Relaxed crystal structures

NiAl7 (Fm-3m), relaxed in r2SCAN:
{"group": "Fm-3m", "cell": {"a": 7.807}, "sites": [["Ni", "4a", 0, 0, 0], ["Al", "4b", 0.5, 0.5, 0.5], ["Al", "24d", 0, 0.25, 0.25]]}

Ni2Al5Se2 (R-3m), relaxed in r2SCAN:
{"group": "R-3m", "cell": {"a": 3.918, "c": 37.642}, "sites": [["Al", "3a", 0, 0, 0], ["Ni", "6c", 0, 0, 0.3095], ["Al", "6c", 0, 0, 0.3754], ["Al", "6c", 0, 0, 0.2434], ["Se", "6c", 0, 0, 0.1206]]}

Ni2Al4Se (R-3m), relaxed in r2SCAN:
{"group": "R-3m", "cell": {"a": 3.956, "c": 51.473}, "sites": [["Al", "6c", 0, 0, 0.3189], ["Ni", "6c", 0, 0, 0.3664], ["Al", "6c", 0, 0, 0.0468], ["Ni", "6c", 0, 0, 0.2698], ["Al", "6c", 0, 0, 0.4121], ["Al", "6c", 0, 0, 0.2211], ["Se", "6c", 0, 0, 0.1343]]}

Ni4Al5S (I4/mmm), relaxed in r2SCAN:
{"group": "I4/mmm", "cell": {"a": 3.93, "c": 35.559}, "sites": [["Al", "4c", 0, 0.5, 0], ["Al", "8g", 0, 0.5, 0.0842], ["Al", "8g", 0, 0.5, 0.1696], ["Ni", "4e", 0, 0, 0.0415], ["Ni", "4e", 0, 0, 0.4576], ["Ni", "4e", 0, 0, 0.1229], ["Ni", "4e", 0, 0, 0.3677], ["S", "4e", 0, 0, 0.2131]]}

Ni4Al5 (I4/mmm), relaxed in r2SCAN:
{"group": "I4/mmm", "cell": {"a": 2.901, "c": 26.007}, "sites": [["Al", "2a", 0, 0, 0], ["Al", "4e", 0, 0, 0.1083], ["Al", "4e", 0, 0, 0.2149], ["Ni", "4e", 0, 0, 0.4457], ["Ni", "4e", 0, 0, 0.3351]]}

NiAl2Se (R-3m), relaxed in r2SCAN:
{"group": "R-3m", "cell": {"a": 3.907, "c": 65.412}, "sites": [["Al", "6c", 0, 0, 0.3221], ["Ni", "6c", 0, 0, 0.3597], ["Al", "6c", 0, 0, 0.0389], ["Ni", "6c", 0, 0, 0.2858], ["Al", "6c", 0, 0, 0.3982], ["Se", "6c", 0, 0, 0.4342], ["Al", "6c", 0, 0, 0.2096], ["Se", "6c", 0, 0, 0.1418]]}

Ni4Al7Se2 (R-3m), relaxed in r2SCAN:
{"group": "R-3m", "cell": {"a": 3.948, "c": 94.559}, "sites": [["Al", "6c", 0, 0, 0.3256], ["Ni", "6c", 0, 0, 0.3516], ["Al", "6c", 0, 0, 0.0259], ["Ni", "6c", 0, 0, 0.2998], ["Al", "6c", 0, 0, 0.3774], ["Al", "6c", 0, 0, 0.2739], ["Ni", "6c", 0, 0, 0.4034], ["Al", "6c", 0, 0, 0.0786], ["Ni", "6c", 0, 0, 0.249], ["Al", "6c", 0, 0, 0.4298], ["Se", "6c", 0, 0, 0.4547], ["Al", "6c", 0, 0, 0.1962], ["Se", "6c", 0, 0, 0.1495]]}

Ni3Al5S (R-3m), relaxed in r2SCAN:
{"group": "R-3m", "cell": {"a": 3.944, "c": 121.227}, "sites": [["Al", "6c", 0, 0, 0.3273], ["Ni", "6c", 0, 0, 0.3476], ["Al", "6c", 0, 0, 0.0202], ["Ni", "6c", 0, 0, 0.3072], ["Al", "6c", 0, 0, 0.3677], ["Al", "6c", 0, 0, 0.2869], ["Ni", "6c", 0, 0, 0.3879], ["Al", "6c", 0, 0, 0.0606], ["Ni", "6c", 0, 0, 0.2667], ["Al", "6c", 0, 0, 0.4081], ["Al", "6c", 0, 0, 0.2466], ["Ni", "6c", 0, 0, 0.4285], ["Al", "6c", 0, 0, 0.1017], ["Ni", "6c", 0, 0, 0.2272], ["Al", "6c", 0, 0, 0.4491], ["S", "6c", 0, 0, 0.4673], ["Al", "6c", 0, 0, 0.1877], ["S", "6c", 0, 0, 0.1536]]}

NiAl2O (I-4m2), relaxed in r2SCAN:
{"group": "I-4m2", "cell": {"a": 2.969, "c": 43.002}, "sites": [["Al", "4f", 0, 0.5, 0.0195], ["Ni", "4f", 0, 0.5, 0.952], ["Al", "4f", 0, 0.5, 0.0818], ["Ni", "4f", 0, 0.5, 0.8876], ["Al", "4f", 0, 0.5, 0.1466], ["O", "4e", 0, 0, 0.1775], ["Al", "4f", 0, 0.5, 0.7948], ["O", "4e", 0, 0, 0.2778]]}

NiAl2O (P-4m2), relaxed in r2SCAN:
{"group": "P-4m2", "cell": {"a": 2.983, "c": 22.043}, "sites": [["Al", "2g", 0, 0.5, 0.0376], ["Ni", "2g", 0, 0.5, 0.9071], ["Al", "2g", 0, 0.5, 0.1584], ["Ni", "2g", 0, 0.5, 0.7812], ["Al", "2g", 0, 0.5, 0.2818], ["O", "2g", 0, 0.5, 0.3601], ["Al", "2f", 0.5, 0.5, 0.4113], ["O", "2g", 0, 0.5, 0.5537]]}

Ni4Al5O (P-4m2), relaxed in r2SCAN:
{"group": "P-4m2", "cell": {"a": 2.906, "c": 56.514}, "sites": [["Al", "2g", 0, 0.5, 0.0161], ["Al", "2g", 0, 0.5, 0.0649], ["Al", "2g", 0, 0.5, 0.1147], ["Al", "2g", 0, 0.5, 0.1643], ["Al", "2g", 0, 0.5, 0.214], ["Al", "2g", 0, 0.5, 0.2638], ["Al", "2g", 0, 0.5, 0.3135], ["Al", "2g", 0, 0.5, 0.3631], ["Al", "2g", 0, 0.5, 0.4127], ["Ni", "2g", 0, 0.5, 0.9612], ["Ni", "2g", 0, 0.5, 0.9103], ["Ni", "2g", 0, 0.5, 0.8604], ["Ni", "2g", 0, 0.5, 0.8109], ["Ni", "2g", 0, 0.5, 0.7612], ["Ni", "2g", 0, 0.5, 0.7111], ["Ni", "2g", 0, 0.5, 0.6612], ["Ni", "2g", 0, 0.5, 0.612], ["O", "2g", 0, 0.5, 0.4433], ["Al", "2f", 0.5, 0.5, 0.4636], ["O", "2g", 0, 0.5, 0.5217]]}

NiRh3Al5O (P-4m2), relaxed in r2SCAN:
{"group": "P-4m2", "cell": {"a": 2.972, "c": 58.075}, "sites": [["Al", "2g", 0, 0.5, 0.0149], ["Al", "2g", 0, 0.5, 0.0613], ["Al", "2g", 0, 0.5, 0.1127], ["Al", "2g", 0, 0.5, 0.1643], ["Al", "2g", 0, 0.5, 0.2158], ["Al", "2g", 0, 0.5, 0.2672], ["Al", "2g", 0, 0.5, 0.3186], ["Al", "2g", 0, 0.5, 0.3699], ["Al", "2g", 0, 0.5, 0.417], ["Ni", "2g", 0, 0.5, 0.9638], ["Rh", "2g", 0, 0.5, 0.9128], ["Rh", "2g", 0, 0.5, 0.8612], ["Rh", "2g", 0, 0.5, 0.8098], ["Rh", "2g", 0, 0.5, 0.7585], ["Rh", "2g", 0, 0.5, 0.7072], ["Rh", "2g", 0, 0.5, 0.6558], ["Ni", "2g", 0, 0.5, 0.6067], ["O", "2g", 0, 0.5, 0.4467], ["Al", "2f", 0.5, 0.5, 0.4662], ["O", "2g", 0, 0.5, 0.5204]]}

NiRh3Al5O (P-4m2), relaxed in PBEsol:
{"group": "P-4m2", "cell": {"a": 2.967, "c": 58.168}, "sites": [["Al", "2g", 0, 0.5, 0.0151], ["Al", "2g", 0, 0.5, 0.0615], ["Al", "2g", 0, 0.5, 0.1128], ["Al", "2g", 0, 0.5, 0.1641], ["Al", "2g", 0, 0.5, 0.2154], ["Al", "2g", 0, 0.5, 0.2666], ["Al", "2g", 0, 0.5, 0.3179], ["Al", "2g", 0, 0.5, 0.369], ["Al", "2g", 0, 0.5, 0.4159], ["Ni", "2g", 0, 0.5, 0.9635], ["Rh", "2g", 0, 0.5, 0.9128], ["Rh", "2g", 0, 0.5, 0.8613], ["Rh", "2g", 0, 0.5, 0.8101], ["Rh", "2g", 0, 0.5, 0.759], ["Rh", "2g", 0, 0.5, 0.7078], ["Rh", "2g", 0, 0.5, 0.6567], ["Ni", "2g", 0, 0.5, 0.6077], ["O", "2g", 0, 0.5, 0.4458], ["Al", "2f", 0.5, 0.5, 0.4653], ["O", "2g", 0, 0.5, 0.5209]]}

NiRh3Al5O (I-4m2), relaxed in r2SCAN:
{"group": "I-4m2", "cell": {"a": 2.972, "c": 57.658}, "sites": [["Al", "2a", 0, 0, 0], ["O", "4f", 0, 0.5, 0.0165], ["Al", "4f", 0, 0.5, 0.0491], ["Ni", "4f", 0, 0.5, 0.9293], ["Al", "4f", 0, 0.5, 0.0953], ["Rh", "4f", 0, 0.5, 0.8793], ["Al", "4f", 0, 0.5, 0.1466], ["Rh", "4f", 0, 0.5, 0.8276], ["Al", "4f", 0, 0.5, 0.1983], ["Rh", "4f", 0, 0.5, 0.7758], ["Al", "2c", 0, 0.5, 0.25]]}

NiRh3Al5O (P-4m2), relaxed in r2SCAN:
{"group": "P-4m2", "cell": {"a": 2.959, "c": 28.844}, "sites": [["Al", "1a", 0, 0, 0], ["O", "2g", 0, 0.5, 0.0337], ["Al", "2f", 0.5, 0.5, 0.095], ["Ni", "2e", 0, 0, 0.1398], ["Al", "2f", 0.5, 0.5, 0.1889], ["Rh", "2e", 0, 0, 0.2402], ["Al", "2f", 0.5, 0.5, 0.2923], ["Rh", "2e", 0, 0, 0.3442], ["Al", "2f", 0.5, 0.5, 0.3961], ["Rh", "2e", 0, 0, 0.4481], ["Al", "1c", 0.5, 0.5, 0.5]]}

Ni4Al7Se2 (R-3m), relaxed in r2SCAN:
{"group": "R-3m", "cell": {"a": 3.909, "c": 48.227}, "sites": [["Al", "6c", 0, 0, 0.3489], ["Ni", "6c", 0, 0, 0.2976], ["Al", "6c", 0, 0, 0.0538], ["Ni", "6c", 0, 0, 0.3988], ["Al", "6c", 0, 0, 0.2453], ["Se", "6c", 0, 0, 0.194], ["Al", "3b", 0, 0, 0.5]]}

Ni4Al7Se2 (R-3m), relaxed in r2SCAN:
{"group": "R-3m", "cell": {"a": 3.988, "c": 93.425}, "sites": [["Al", "6c", 0, 0, 0.3256], ["Ni", "6c", 0, 0, 0.3517], ["Al", "6c", 0, 0, 0.0259], ["Ni", "6c", 0, 0, 0.2995], ["Al", "6c", 0, 0, 0.3776], ["Al", "6c", 0, 0, 0.2737], ["Ni", "6c", 0, 0, 0.4041], ["Al", "6c", 0, 0, 0.0769], ["Ni", "6c", 0, 0, 0.2482], ["Al", "6c", 0, 0, 0.4296], ["Se", "6c", 0, 0, 0.2211], ["Al", "6c", 0, 0, 0.1954], ["Se", "6c", 0, 0, 0.1483]]}

Ni4Al7Se2 (P-3m1), relaxed in r2SCAN:
{"group": "P-3m1", "cell": {"a": 3.967, "c": 31.58}, "sites": [["Al", "2d", "1/3", "2/3", 0.977], ["Ni", "2d", "1/3", "2/3", 0.0544], ["Al", "2c", 0, 0, 0.0769], ["Ni", "2d", "1/3", "2/3", 0.8999], ["Al", "2d", "1/3", "2/3", 0.1313], ["Al", "2d", "1/3", "2/3", 0.8233], ["Ni", "2d", "1/3", "2/3", 0.2099], ["Al", "2c", 0, 0, 0.2303], ["Ni", "2d", "1/3", "2/3", 0.7491], ["Al", "2d", "1/3", "2/3", 0.2886], ["Se", "2c", 0, 0, 0.3377], ["Al", "2c", 0, 0, 0.4121], ["Se", "2d", "1/3", "2/3", 0.4439]]}
